Relaxed point defects in Cu2GeS3 (Imm2)

Each is one defect in a periodic cell, named by the atoms that it adds and removes. Nearby atoms may have rearranged, and its site needn't be the most stable one. Unless it was free, the lattice is the bulk crystal's, which may come from another functional.

One Cu vacancy (Cu17Ge9S27), relaxed in r2SCAN:
53
Lattice="0 -11.1049 0 -5.6226 -5.5525 7.9149 0 22.2099 -15.8298" pbc="T T T"
Cu 0 18.465 -15.816
Ge 0 11.113 -15.617
S 0 9.207 -14.476
S 0 12.995 -14.542
S 0 16.615 -14.442
Cu -1.839 12.974 -13.236
Cu -1.871 20.347 -13.185
Ge -1.835 16.673 -13.035
S -1.89 7.42 -11.813
S -1.874 11.12 -11.832
S -1.877 14.796 -11.848
Cu 0 7.423 -10.555
Cu 0 14.787 -10.57
Cu -3.756 7.451 -10.51
Ge -3.747 11.06 -10.373
Ge 0 11.101 -10.409
S 0 1.858 -9.2
S -3.755 5.542 -9.173
S 0 5.546 -9.186
S -3.827 9.263 -9.157
S 0 9.252 -9.188
S -3.756 12.955 -9.21
Cu -1.917 9.246 -7.959
Cu -1.884 12.959 -7.922
Ge -1.883 5.551 -7.758
S -1.874 3.685 -6.558
S -1.878 7.421 -6.57
S -1.886 -0.005 -6.541
Cu -3.751 3.689 -5.27
Cu 0 3.695 -5.265
Cu -3.783 7.422 -5.321
Cu 0 7.424 -5.294
Ge -3.787 0.015 -5.12
Ge 0 0.016 -5.118
S 0 -5.538 -3.908
S -3.746 -1.862 -3.933
S 0 -1.855 -3.925
S -3.733 1.868 -3.898
S 0 1.868 -3.902
S -3.749 5.568 -3.918
Cu -1.877 -1.869 -2.645
Cu -1.867 1.898 -2.595
Ge -1.875 -5.597 -2.458
S -1.867 -3.702 -1.295
S -1.867 -0.01 -1.259
S -1.796 -7.394 -1.242
Cu -3.739 -3.699 -0.007
Cu -3.706 3.693 -0.044
Ge -3.74 -0.001 0.157
S -3.745 -9.236 1.345
S -3.736 -5.557 1.374
S -3.749 -1.867 1.357
Cu -3.746 -7.421 5.27
